Relaxed crystal structures

FeSc2TaS6 (P63/mcm), relaxed in r2SCAN+rVV10:
{"group": "P6_3/mcm", "cell": {"a": 6.221, "c": 12.214}, "sites": [["Fe", "2a", 0, 0, 0.25], ["Sc", "4d", "1/3", "2/3", 0], ["Ta", "2b", 0, 0, 0], ["S", "12k", 0.3206, 0, 0.1183]]}

FeSc2TaS6 (I41/amd), relaxed in r2SCAN+rVV10:
{"group": "I4_1/amd", "origin": 2, "cell": {"a": 7.256, "c": 31.245}, "sites": [["Fe", "8e", 0, 0.25, 0.2072], ["Ta", "8c", 0, 0, 0], ["Sc", "16h", 0, 0.9929, 0.3328], ["S", "16h", 0, 0.9902, 0.2497], ["S", "16h", 0, 0.9992, 0.0773], ["S", "16h", 0, 0.007, 0.4149]]}

FeSc2TaS6 (F222), relaxed in r2SCAN+rVV10:
{"group": "F222", "cell": {"a": 10.232, "b": 7.326, "c": 20.872}, "sites": [["Ta", "8g", 0, 0, 0.0714], ["Sc", "8g", 0, 0, 0.2534], ["Fe", "8h", 0.25, 0.25, 0.6806], ["Sc", "8h", 0.25, 0.25, 0.4986], ["S", "8f", 0, 0.2654, 0], ["S", "16k", -0.0134, 0.2396, 0.1645], ["S", "8i", 0.25, 1.0057, 0.25], ["S", "16k", 0.2371, -0.0023, 0.085]]}

FeSc2TaS6 (P3m1), relaxed in r2SCAN+rVV10:
{"group": "P3m1", "cell": {"a": 7.252, "c": 17.788}, "sites": [["Ta", "1a", 0, 0, 0.02], ["Ta", "3d", 0.8598, 0.1402, 0.1594], ["Sc", "1c", "2/3", "1/3", 0.3325], ["Sc", "1b", "1/3", "2/3", 0.6653], ["Sc", "3d", 0.5048, 0.4952, 0.4894], ["Sc", "3d", 0.1694, 0.8306, 0.8393], ["Fe", "1a", 0, 0, 0.6245], ["Fe", "1c", "2/3", "1/3", 0.7053], ["Fe", "1c", "2/3", "1/3", 0.9648], ["Fe", "1b", "1/3", "2/3", 0.2824], ["S", "1a", 0, 0, 0.2529], ["S", "1a", 0, 0, 0.7548], ["S", "1c", "2/3", "1/3", 0.5778], ["S", "1c", "2/3", "1/3", 0.0949], ["S", "1b", "1/3", "2/3", 0.9163], ["S", "1b", "1/3", "2/3", 0.4115], ["S", "3d", 0.1712, 0.8288, 0.0814], ["S", "3d", 0.8425, 0.1575, 0.9259], ["S", "3d", 0.505, 0.495, 0.2349], ["S", "3d", 0.8301, 0.1699, 0.4112], ["S", "3d", 0.1704, 0.8296, 0.5802], ["S", "3d", 0.4969, 0.5031, 0.7536]]}

FeSc2TaS6 (I-4m2), relaxed in r2SCAN+rVV10:
{"group": "I-4m2", "cell": {"a": 7.258, "c": 30.717}, "sites": [["Ta", "8i", 0.2109, 0, 0.965], ["Sc", "8i", 0.239, 0, 0.62], ["Sc", "8i", 0.2515, 0, 0.2958], ["Fe", "2b", 0, 0, 0.5], ["Fe", "4e", 0, 0, 0.1635], ["Fe", "2c", 0, 0.5, 0.25], ["S", "8i", 0.257, 0, 0.0428], ["S", "8i", 0.2798, 0, 0.5367], ["S", "8i", 0.2502, 0, 0.8826], ["S", "8i", 0.2444, 0, 0.3767], ["S", "8i", 0.2505, 0, 0.2102], ["S", "8i", 0.2503, 0, 0.7047]]}

FeSc2TaS6 (P3m1), relaxed in r2SCAN+rVV10:
{"group": "P3m1", "cell": {"a": 7.246, "c": 17.985}, "sites": [["Sc", "1a", 0, 0, 0.003], ["Ta", "3d", 0.861, 0.139, 0.1672], ["Ta", "1c", "2/3", "1/3", 0.343], ["Sc", "1b", "1/3", "2/3", 0.6653], ["Sc", "3d", 0.5006, 0.4994, 0.4958], ["Sc", "3d", 0.1702, 0.8298, 0.8373], ["Fe", "1a", 0, 0, 0.629], ["Fe", "1c", "2/3", "1/3", 0.7059], ["Fe", "1c", "2/3", "1/3", 0.972], ["Fe", "1b", "1/3", "2/3", 0.2872], ["S", "1a", 0, 0, 0.2625], ["S", "1a", 0, 0, 0.7566], ["S", "1c", "2/3", "1/3", 0.5765], ["S", "1c", "2/3", "1/3", 0.1011], ["S", "1b", "1/3", "2/3", 0.914], ["S", "1b", "1/3", "2/3", 0.4156], ["S", "3d", 0.1678, 0.8322, 0.0897], ["S", "3d", 0.8369, 0.1631, 0.921], ["S", "3d", 0.511, 0.489, 0.2459], ["S", "3d", 0.8272, 0.1728, 0.408], ["S", "3d", 0.1695, 0.8305, 0.5766], ["S", "3d", 0.4951, 0.5049, 0.7501]]}

FeSc2TaS6 (Imma), relaxed in r2SCAN+rVV10:
{"group": "Imma", "cell": {"a": 7.125, "b": 7.377, "c": 30.983}, "sites": [["Sc", "4a", 0, 0, 0], ["Ta", "8i", 0.2877, 0.25, 0.0767], ["Sc", "8h", 0, 0.4985, 0.6645], ["Sc", "4d", 0.25, 0.25, 0.75], ["Fe", "4e", 0, 0.25, 0.8814], ["Fe", "4e", 0, 0.25, 0.2065], ["S", "8i", 0.2517, 0.25, 0.0011], ["S", "8h", 0, 0.4974, 0.5825], ["S", "8h", 0, 0.0271, 0.082], ["S", "8i", 0.2528, 0.25, 0.1593], ["S", "8i", 0.2515, 0.25, 0.8328], ["S", "8h", 0, 0.9989, 0.2526]]}

FeSc2TaS6 (P-31m), relaxed in r2SCAN+rVV10:
{"group": "P-31m", "cell": {"a": 6.245, "c": 5.756}, "sites": [["Ta", "1a", 0, 0, 0], ["Fe", "1b", 0, 0, 0.5], ["Sc", "2c", "1/3", "2/3", 0], ["S", "6k", 0.3229, 0, 0.2508]]}

FeSc2TaS6 (P-31m), relaxed in r2SCAN+rVV10:
{"group": "P-31m", "cell": {"a": 6.282, "c": 5.659}, "sites": [["Fe", "1a", 0, 0, 0], ["Ta", "1b", 0, 0, 0.5], ["Sc", "2c", "1/3", "2/3", 0], ["S", "6k", 0.3258, 0, 0.2555]]}

FeSc2TaS6 (P312), relaxed in r2SCAN+rVV10:
{"group": "P312", "cell": {"a": 6.268, "c": 5.722}, "sites": [["Ta", "1a", 0, 0, 0], ["Fe", "1b", 0, 0, 0.5], ["Sc", "1c", "1/3", "2/3", 0], ["Sc", "1f", "2/3", "1/3", 0.5], ["S", "6l", 0.3207, 0.9992, 0.2479]]}

FeSc2TaS6 (Cmc21), relaxed in r2SCAN+rVV10:
{"group": "Cmc2_1", "cell": {"a": 10.881, "b": 6.224, "c": 11.502}, "sites": [["Ta", "4a", 0, 0.3276, 0.006], ["Sc", "8b", 0.3333, 0.3325, 0.9959], ["Fe", "4a", 0, 0.33, 0.2458], ["S", "4a", 0, 0.0055, 0.8742], ["S", "8b", 0.1574, 0.493, 0.8738], ["S", "4a", 0, 0.6561, 0.1226], ["S", "8b", 0.1629, 0.1702, 0.1246]]}

FeSc2TaS6 (R3), relaxed in r2SCAN+rVV10:
{"group": "R3", "cell": {"a": 6.236, "c": 17.207}, "sites": [["Ta", "3a", 0, 0, 0.005], ["Fe", "3a", 0, 0, 0.1656], ["Sc", "3a", 0, 0, 0.3435], ["Sc", "3a", 0, 0, 0.6669], ["S", "9b", 0.3272, 0.0084, 0.0883], ["S", "9b", 0.67, -0.01, 0.9208]]}

FeSc2TaS6 (P21/m), relaxed in r2SCAN+rVV10:
{"group": "P2_1/m", "cell": {"a": 6.258, "b": 10.815, "c": 5.78, "beta": 90.1}, "sites": [["Ta", "2e", 0.2487, 0.25, 0.0171], ["Fe", "2e", 0.2525, 0.25, 0.4843], ["Sc", "4f", 0.2512, 0.5837, 1.0005], ["S", "2e", 0.5782, 0.25, 0.2537], ["S", "4f", 0.0859, 0.4129, 0.2543], ["S", "2e", 0.9316, 0.25, 0.7554], ["S", "4f", 0.4096, 0.4088, 0.7548]]}

FeSc2TaS6 (P-31m), relaxed in HSE06+D3:
{"group": "P-31m", "cell": {"a": 6.174, "c": 5.777}, "sites": [["Fe", "1a", 0, 0, 0], ["Sc", "2d", "1/3", "2/3", 0.5], ["Ta", "1b", 0, 0, 0.5], ["S", "6k", 0.3254, 0, 0.2498]]}

FeSc2TaS6 (C2/m), relaxed in r2SCAN+rVV10:
{"group": "C2/m", "cell": {"a": 12.558, "b": 3.554, "c": 37.346, "beta": 88.75}, "sites": [["Fe", "4i", 0.0669, 0, 0.2794], ["Fe", "4i", 0.2481, 0, 0.5285], ["Sc", "4i", 0.1279, 0, 0.832], ["Sc", "4i", 0.2856, 0, 0.9574], ["Sc", "4i", 0.3985, 0, 0.792], ["Sc", "4i", 0.4446, 0, 0.0827], ["Ta", "4i", 0.2092, 0, 0.4167], ["Ta", "4i", 0.3909, 0, 0.6657], ["S", "4i", 0.0258, 0, 0.6684], ["S", "4i", 0.0316, 0, 0.7715], ["S", "4i", 0.0796, 0, 0.0627], ["S", "4i", 0.1383, 0, 0.479], ["S", "4i", 0.1559, 0, 0.5807], ["S", "4i", 0.188, 0, 0.8975], ["S", "4i", 0.236, 0, 0.1871], ["S", "4i", 0.2419, 0, 0.3495], ["S", "4i", 0.3188, 0, 0.7273], ["S", "4i", 0.3471, 0, 0.0228], ["S", "4i", 0.4237, 0, 0.5984], ["S", "4i", 0.4951, 0, 0.8518]]}
